Relaxed surfaces of ZrSb2Y2Te2Ca2BrK (P4/nmm)

Miller indices refer to the conventional cell with roughly a = 4.3 Å, c = 32.9 Å. A slab's termination, or an adsorbate's site, needn't be the most stable one. Unless it was free, the lattice is the bulk crystal's, which may come from another functional.

A (001) slab (2 Br, 4 Ca, 2 K, 4 Sb, 4 Te, 4 Y and 2 Zr atoms), relaxed in RPBE:
22
Lattice="4.5007 0 0 0 4.5007 0 0 0 46.8838" pbc="T T F"
K 3.375 3.375 7.832
Br 1.125 1.125 7.946
Te 3.375 3.375 11.335
Ca 1.125 1.125 11.383
Te 1.125 1.125 14.639
Ca 3.375 3.375 14.571
Sb 3.375 3.375 17.735
Y 1.125 1.125 17.863
Y 3.375 3.375 20.753
Sb 1.125 1.125 21.272
Zr 3.375 1.125 23.442
Zr 1.125 3.375 23.442
Sb 3.375 3.375 25.611
Y 1.125 1.125 26.131
Y 3.375 3.375 29.021
Sb 1.125 1.125 29.148
Te 3.375 3.375 32.245
Ca 1.125 1.125 32.313
Te 1.125 1.125 35.549
Ca 3.375 3.375 35.501
Br 3.375 3.375 38.938
K 1.125 1.125 39.051

A (001) slab with OH added as an adsorbate (4 Br, 8 Ca, 1 H, 4 K, 1 O, 8 Sb, 8 Te, 8 Y and 4 Zr atoms), relaxed in RPBE with the first 24 atoms held:
46
Lattice="4.5007 4.5007 0 -4.5007 4.5007 0 0 0 46.8838" pbc="T T F"
K -1.125 3.375 6.582
K 3.375 3.375 6.582
Br 1.125 1.125 6.696
Br 1.125 5.626 6.696
Ca 1.125 1.125 10.133
Te -1.125 3.375 10.085
Te 3.375 3.375 10.085
Ca 1.125 5.626 10.133
Ca -1.125 3.375 13.321
Ca 3.375 3.375 13.321
Te 1.125 1.125 13.389
Te 1.125 5.626 13.389
Sb -1.125 3.375 16.485
Sb 3.375 3.375 16.485
Y 1.125 1.125 16.613
Y 1.125 5.626 16.613
Y -1.125 3.375 19.503
Y 3.375 3.375 19.503
Sb 1.125 1.125 20.022
Sb 1.125 5.626 20.022
Zr -1.125 1.125 22.192
Zr -3.375 3.375 22.192
Zr 1.125 3.375 22.192
Zr -1.125 5.626 22.192
Sb -1.125 3.375 24.356
Sb 3.375 3.376 24.356
Y 1.125 1.125 24.926
Y 1.125 5.626 24.926
Sb 1.124 1.125 27.931
Sb 1.122 5.626 27.931
Y -1.127 3.375 27.969
Y 3.374 3.376 27.969
Te -1.129 3.371 30.981
Te 3.372 3.38 30.981
Ca -3.374 5.626 31.343
Ca 1.116 5.626 31.343
Te -3.36 5.627 34.428
Te 1.098 5.627 34.428
Ca -1.132 3.348 35.004
Ca 3.369 3.405 35.004
Br -1.137 3.221 37.829
Br 3.364 3.533 37.828
K -3.127 5.628 39.216
K 0.847 5.627 39.227
O -1.145 5.63 40.838
H -1.147 5.63 41.807

A (001) slab with OH added as an adsorbate (4 Br, 8 Ca, 1 H, 4 K, 1 O, 8 Sb, 8 Te, 8 Y and 4 Zr atoms), relaxed in RPBE with the first 24 atoms held:
46
Lattice="4.5007 4.5007 0 -4.5007 4.5007 0 0 0 46.8838" pbc="T T F"
K -1.125 3.375 6.582
K 3.375 3.375 6.582
Br 1.125 1.125 6.696
Br 1.125 5.626 6.696
Ca 1.125 1.125 10.133
Te -1.125 3.375 10.085
Te 3.375 3.375 10.085
Ca 1.125 5.626 10.133
Ca -1.125 3.375 13.321
Ca 3.375 3.375 13.321
Te 1.125 1.125 13.389
Te 1.125 5.626 13.389
Sb -1.125 3.375 16.485
Sb 3.375 3.375 16.485
Y 1.125 1.125 16.613
Y 1.125 5.626 16.613
Y -1.125 3.375 19.503
Y 3.375 3.375 19.503
Sb 1.125 1.125 20.022
Sb 1.125 5.626 20.022
Zr -1.125 1.125 22.192
Zr -3.375 3.375 22.192
Zr 1.125 3.375 22.192
Zr -1.125 5.626 22.192
Sb -1.125 3.375 24.355
Sb 3.375 3.375 24.356
Y 1.125 1.125 24.927
Y 1.125 5.626 24.926
Sb 1.122 1.122 27.933
Sb 1.121 5.622 27.931
Y -1.129 3.371 27.968
Y 3.372 3.372 27.971
Te -1.132 3.369 30.976
Te 3.374 3.374 30.986
Ca 1.118 5.619 31.341
Ca 1.124 1.124 31.352
Te 1.13 1.13 34.441
Te 1.104 5.605 34.42
Ca 3.382 3.382 34.891
Ca -1.153 3.348 35.119
Br 3.453 3.453 37.671
Br -1.233 3.268 38.008
K 1.228 1.228 38.968
K 0.856 5.357 39.653
O 2.469 2.469 40.815
H 2.454 2.454 41.786

A (001) slab with O2H added as an adsorbate (4 Br, 8 Ca, 1 H, 4 K, 2 O, 8 Sb, 8 Te, 8 Y and 4 Zr atoms), relaxed in RPBE with the first 24 atoms held:
47
Lattice="4.5007 4.5007 0 -4.5007 4.5007 0 0 0 46.8838" pbc="T T F"
K -1.125 3.375 6.582
K 3.375 3.375 6.582
Br 1.125 1.125 6.696
Br 1.125 5.626 6.696
Ca 1.125 1.125 10.133
Te -1.125 3.375 10.085
Te 3.375 3.375 10.085
Ca 1.125 5.626 10.133
Ca -1.125 3.375 13.321
Ca 3.375 3.375 13.321
Te 1.125 1.125 13.389
Te 1.125 5.626 13.389
Sb -1.125 3.375 16.485
Sb 3.375 3.375 16.485
Y 1.125 1.125 16.613
Y 1.125 5.626 16.613
Y -1.125 3.375 19.503
Y 3.375 3.375 19.503
Sb 1.125 1.125 20.022
Sb 1.125 5.626 20.022
Zr -1.125 1.125 22.192
Zr -3.375 3.375 22.192
Zr 1.125 3.375 22.192
Zr -1.125 5.626 22.192
Sb -1.125 3.376 24.355
Sb 3.375 3.376 24.355
Y 1.125 1.125 24.909
Y 1.125 5.626 24.909
Sb 1.122 1.128 27.919
Y -1.127 3.379 27.943
Y 3.374 3.377 27.944
Sb 1.125 5.628 27.919
Te -1.128 3.384 30.977
Te 3.373 3.374 30.977
Ca 1.117 1.129 31.279
Ca 1.128 5.629 31.279
Te 1.099 1.132 34.378
Te 1.144 5.629 34.377
Ca -1.131 3.409 34.824
Ca -1.127 7.853 34.853
Br -1.137 3.537 37.678
Br -1.113 7.735 37.721
K 0.923 1.158 38.906
K 1.361 5.629 38.973
O 3.424 5.516 40.679
O -0.469 2.254 41.173
H -0.407 2.065 42.127

A (001) slab (4 Br, 8 Ca, 4 K, 8 Sb, 8 Te, 8 Y and 4 Zr atoms), relaxed in RPBE with the first 24 atoms held:
44
Lattice="4.5007 4.5007 0 -4.5007 4.5007 0 0 0 46.8838" pbc="T T F"
K -1.125 3.375 6.582
K 3.375 3.375 6.582
Br 1.125 1.125 6.696
Br 1.125 5.626 6.696
Ca 1.125 1.125 10.133
Te -1.125 3.375 10.085
Te 3.375 3.375 10.085
Ca 1.125 5.626 10.133
Ca -1.125 3.375 13.321
Ca 3.375 3.375 13.321
Te 1.125 1.125 13.389
Te 1.125 5.626 13.389
Sb -1.125 3.375 16.485
Sb 3.375 3.375 16.485
Y 1.125 1.125 16.613
Y 1.125 5.626 16.613
Y -1.125 3.375 19.503
Y 3.375 3.375 19.503
Sb 1.125 1.125 20.022
Sb 1.125 5.626 20.022
Zr -1.125 1.125 22.192
Zr -3.375 3.375 22.192
Zr 1.125 3.375 22.192
Zr -1.125 5.626 22.192
Sb -1.125 3.376 24.361
Sb 3.375 3.376 24.358
Y 1.125 1.125 24.89
Y 1.125 5.626 24.89
Y 3.375 3.376 27.734
Y -1.126 3.376 27.807
Sb 1.125 1.126 27.912
Sb 1.125 5.626 27.913
Te 3.375 3.375 30.944
Te -1.127 3.376 31.025
Ca 1.123 1.126 31.091
Ca 1.124 5.625 31.092
Ca 3.375 3.375 34.057
Te 1.124 1.126 34.364
Ca -1.127 3.376 34.374
Te 1.124 5.625 34.366
Br -1.124 3.375 37.461
K -3.374 5.624 38.123
K 1.126 5.626 38.115
Br -1.125 7.873 38.978

A (001) slab (4 Br, 8 Ca, 4 K, 8 Sb, 8 Te, 8 Y and 4 Zr atoms), relaxed in RPBE with the first 24 atoms held:
44
Lattice="4.5007 4.5007 0 -4.5007 4.5007 0 0 0 46.8838" pbc="T T F"
K -1.125 3.375 6.582
K 3.375 3.375 6.582
Br 1.125 1.125 6.696
Br 1.125 5.626 6.696
Ca 1.125 1.125 10.133
Te -1.125 3.375 10.085
Te 3.375 3.375 10.085
Ca 1.125 5.626 10.133
Ca -1.125 3.375 13.321
Ca 3.375 3.375 13.321
Te 1.125 1.125 13.389
Te 1.125 5.626 13.389
Sb -1.125 3.375 16.485
Sb 3.375 3.375 16.485
Y 1.125 1.125 16.613
Y 1.125 5.626 16.613
Y -1.125 3.375 19.503
Y 3.375 3.375 19.503
Sb 1.125 1.125 20.022
Sb 1.125 5.626 20.022
Zr -1.125 1.125 22.192
Zr -3.375 3.375 22.192
Zr 1.125 3.375 22.192
Zr -1.125 5.626 22.192
Sb -1.125 3.375 24.359
Sb 3.376 3.375 24.359
Y 1.125 1.125 24.887
Y 1.125 5.625 24.887
Y -1.124 3.372 27.781
Y -1.124 7.872 27.781
Sb -3.374 5.622 27.907
Sb 1.127 5.622 27.907
Te -1.123 3.37 31.003
Te -1.123 7.87 31.003
Ca -3.374 5.62 31.072
Ca 1.127 5.62 31.072
Ca -1.122 3.366 34.269
Te -3.373 5.617 34.31
Te 1.128 5.617 34.309
Ca -1.122 7.866 34.268
Br -1.125 3.378 37.637
Br 3.375 3.377 37.642
K 1.126 1.127 37.77
K 1.125 5.627 37.769
